Relaxed structures: HfTaGaC

Biaxial strain was applied to HfTaGaC in the (11-20) plane. Positive strain is tensile. The atoms and the rest of the lattice relaxed, so that the only stress is the imposed one.

HfTaGaC (P-3m1), -1% biaxial strain in the (11-20) plane, relaxed in r2SCAN:
{"group": "C2/m", "cell": {"a": 5.477, "b": 3.214, "c": 13.57, "beta": 90.0}, "sites": [["C", "2a", 0, 0, 0], ["C", "2c", 0, 0, 0.5], ["Ga", "4i", 0.1699, 0.5, 0.2559], ["Hf", "4i", 0.1661, 0.5, 0.9067], ["Ta", "4i", 0.166, 0.5, 0.5873]]}

HfTaGaC (P-3m1), -1% biaxial strain in the (11-20) plane, relaxed in PBEsol:
{"group": "C2/m", "cell": {"a": 5.442, "b": 3.193, "c": 13.526, "beta": 90.0}, "sites": [["C", "2a", 0, 0, 0], ["C", "2c", 0, 0, 0.5], ["Ga", "4i", 0.1702, 0.5, 0.2557], ["Hf", "4i", 0.166, 0.5, 0.9069], ["Ta", "4i", 0.1658, 0.5, 0.5871]]}

HfTaGaC (P-3m1), -1% biaxial strain in the (11-20) plane, relaxed in r2SCAN+SOC:
{"group": "C2/m", "cell": {"a": 5.474, "b": 3.213, "c": 13.56, "beta": 90.0}, "sites": [["C", "2a", 0, 0, 0], ["C", "2c", 0, 0, 0.5], ["Ga", "4i", 0.1699, 0.5, 0.2559], ["Hf", "4i", 0.1661, 0.5, 0.9067], ["Ta", "4i", 0.166, 0.5, 0.5873]]}

HfTaGaC (P-3m1), -1% biaxial strain in the (11-20) plane, relaxed in HSE06:
{"group": "C2/m", "cell": {"a": 5.467, "b": 3.207, "c": 13.632, "beta": 90.0}, "sites": [["C", "2a", 0, 0, 0], ["C", "2c", 0, 0, 0.5], ["Ga", "4i", 0.1697, 0.5, 0.2566], ["Hf", "4i", 0.1661, 0.5, 0.9071], ["Ta", "4i", 0.1661, 0.5, 0.5868]]}

HfTaGaC (P-3m1), -0.5% biaxial strain in the (11-20) plane, relaxed in r2SCAN:
{"group": "C2/m", "cell": {"a": 5.505, "b": 3.204, "c": 13.638, "beta": 90.0}, "sites": [["C", "2a", 0, 0, 0], ["C", "2c", 0, 0, 0.5], ["Ga", "4i", 0.1682, 0.5, 0.256], ["Hf", "4i", 0.1664, 0.5, 0.907], ["Ta", "4i", 0.1664, 0.5, 0.587]]}

HfTaGaC (P-3m1), -0.5% biaxial strain in the (11-20) plane, relaxed in PBEsol:
{"group": "C2/m", "cell": {"a": 5.469, "b": 3.183, "c": 13.594, "beta": 90.0}, "sites": [["C", "2a", 0, 0, 0], ["C", "2c", 0, 0, 0.5], ["Ga", "4i", 0.1684, 0.5, 0.2558], ["Hf", "4i", 0.1663, 0.5, 0.9072], ["Ta", "4i", 0.1663, 0.5, 0.5868]]}

HfTaGaC (P-3m1), -0.5% biaxial strain in the (11-20) plane, relaxed in r2SCAN+SOC:
{"group": "C2/m", "cell": {"a": 5.502, "b": 3.202, "c": 13.629, "beta": 90.0}, "sites": [["C", "2a", 0, 0, 0], ["C", "2c", 0, 0, 0.5], ["Ga", "4i", 0.1682, 0.5, 0.2559], ["Hf", "4i", 0.1664, 0.5, 0.907], ["Ta", "4i", 0.1664, 0.5, 0.587]]}

HfTaGaC (P-3m1), -0.5% biaxial strain in the (11-20) plane, relaxed in HSE06:
{"group": "C2/m", "cell": {"a": 5.495, "b": 3.197, "c": 13.701, "beta": 90.0}, "sites": [["C", "2a", 0, 0, 0], ["C", "2c", 0, 0, 0.5], ["Ga", "4i", 0.1681, 0.5, 0.2568], ["Hf", "4i", 0.1664, 0.5, 0.9074], ["Ta", "4i", 0.1664, 0.5, 0.5865]]}

HfTaGaC (P-3m1), +0.5% biaxial strain in the (11-20) plane, relaxed in r2SCAN:
{"group": "C2/m", "cell": {"a": 5.56, "b": 3.185, "c": 13.775, "beta": 90.0}, "sites": [["C", "2a", 0, 0, 0], ["C", "2c", 0, 0, 0.5], ["Ga", "4i", 0.1653, 0.5, 0.2562], ["Hf", "4i", 0.1669, 0.5, 0.9076], ["Ta", "4i", 0.1669, 0.5, 0.5865]]}

HfTaGaC (P-3m1), +0.5% biaxial strain in the (11-20) plane, relaxed in PBEsol:
{"group": "C2/m", "cell": {"a": 5.524, "b": 3.164, "c": 13.731, "beta": 90.0}, "sites": [["C", "2a", 0, 0, 0], ["C", "2c", 0, 0, 0.5], ["Ga", "4i", 0.1652, 0.5, 0.256], ["Hf", "4i", 0.167, 0.5, 0.9078], ["Ta", "4i", 0.167, 0.5, 0.5863]]}

HfTaGaC (P-3m1), +0.5% biaxial strain in the (11-20) plane, relaxed in r2SCAN+SOC:
{"group": "C2/m", "cell": {"a": 5.557, "b": 3.183, "c": 13.766, "beta": 90.0}, "sites": [["C", "2a", 0, 0, 0], ["C", "2c", 0, 0, 0.5], ["Ga", "4i", 0.1653, 0.5, 0.2562], ["Hf", "4i", 0.1669, 0.5, 0.9076], ["Ta", "4i", 0.1669, 0.5, 0.5865]]}

HfTaGaC (P-3m1), +0.5% biaxial strain in the (11-20) plane, relaxed in HSE06:
{"group": "C2/m", "cell": {"a": 5.55, "b": 3.18, "c": 13.839, "beta": 90.0}, "sites": [["C", "2a", 0, 0, 0], ["C", "2c", 0, 0, 0.5], ["Ga", "4i", 0.1654, 0.5, 0.257], ["Hf", "4i", 0.1669, 0.5, 0.908], ["Ta", "4i", 0.1669, 0.5, 0.586]]}

HfTaGaC (P-3m1), +1% biaxial strain in the (11-20) plane, relaxed in r2SCAN:
{"group": "C2/m", "cell": {"a": 5.588, "b": 3.176, "c": 13.844, "beta": 90.0}, "sites": [["C", "2a", 0, 0, 0], ["C", "2c", 0, 0, 0.5], ["Ga", "4i", 0.164, 0.5, 0.2564], ["Hf", "4i", 0.1671, 0.5, 0.9079], ["Ta", "4i", 0.1672, 0.5, 0.5862]]}

HfTaGaC (P-3m1), +1% biaxial strain in the (11-20) plane, relaxed in PBEsol:
{"group": "C2/m", "cell": {"a": 5.552, "b": 3.156, "c": 13.799, "beta": 90.0}, "sites": [["C", "2a", 0, 0, 0], ["C", "2c", 0, 0, 0.5], ["Ga", "4i", 0.1638, 0.5, 0.2561], ["Hf", "4i", 0.1673, 0.5, 0.9081], ["Ta", "4i", 0.1674, 0.5, 0.586]]}

HfTaGaC (P-3m1), +1% biaxial strain in the (11-20) plane, relaxed in r2SCAN+SOC:
{"group": "C2/m", "cell": {"a": 5.585, "b": 3.175, "c": 13.834, "beta": 90.0}, "sites": [["C", "2a", 0, 0, 0], ["C", "2c", 0, 0, 0.5], ["Ga", "4i", 0.1641, 0.5, 0.2563], ["Hf", "4i", 0.1671, 0.5, 0.9079], ["Ta", "4i", 0.1672, 0.5, 0.5862]]}

HfTaGaC (P-3m1), +1% biaxial strain in the (11-20) plane, relaxed in HSE06:
{"group": "C2/m", "cell": {"a": 5.578, "b": 3.172, "c": 13.908, "beta": 90.0}, "sites": [["C", "2a", 0, 0, 0], ["C", "2c", 0, 0, 0.5], ["Ga", "4i", 0.1642, 0.5, 0.2571], ["Hf", "4i", 0.1671, 0.5, 0.9083], ["Ta", "4i", 0.1671, 0.5, 0.5857]]}

HfTaGaC (P-3m1), +1% biaxial strain in the (11-20) plane, other dimensions held, relaxed in r2SCAN:
{"group": "C2/m", "cell": {"a": 5.588, "b": 3.194, "c": 13.844, "beta": 90.0}, "sites": [["C", "2a", 0, 0, 0], ["C", "2c", 0, 0, 0.5], ["Ga", "4i", 0.165, 0.5, 0.2564], ["Hf", "4i", 0.1669, 0.5, 0.908], ["Ta", "4i", 0.167, 0.5, 0.586]]}

HfTaGaC (P-3m1), +1% biaxial strain in the (11-20) plane, other dimensions held, relaxed in PBEsol:
{"group": "C2/m", "cell": {"a": 5.552, "b": 3.173, "c": 13.799, "beta": 90.0}, "sites": [["C", "2a", 0, 0, 0], ["C", "2c", 0, 0, 0.5], ["Ga", "4i", 0.1648, 0.5, 0.2562], ["Hf", "4i", 0.167, 0.5, 0.9081], ["Ta", "4i", 0.1671, 0.5, 0.5859]]}

HfTaGaC (P-3m1), +1% biaxial strain in the (11-20) plane, other dimensions held, relaxed in r2SCAN+SOC:
{"group": "C2/m", "cell": {"a": 5.585, "b": 3.193, "c": 13.834, "beta": 90.0}, "sites": [["C", "2a", 0, 0, 0], ["C", "2c", 0, 0, 0.5], ["Ga", "4i", 0.165, 0.5, 0.2564], ["Hf", "4i", 0.1669, 0.5, 0.908], ["Ta", "4i", 0.167, 0.5, 0.586]]}

HfTaGaC (P-3m1), +1% biaxial strain in the (11-20) plane, other dimensions held, relaxed in HSE06:
{"group": "C2/m", "cell": {"a": 5.578, "b": 3.189, "c": 13.908, "beta": 90.0}, "sites": [["C", "2a", 0, 0, 0], ["C", "2c", 0, 0, 0.5], ["Ga", "4i", 0.1651, 0.5, 0.2572], ["Hf", "4i", 0.1669, 0.5, 0.9084], ["Ta", "4i", 0.167, 0.5, 0.5855]]}
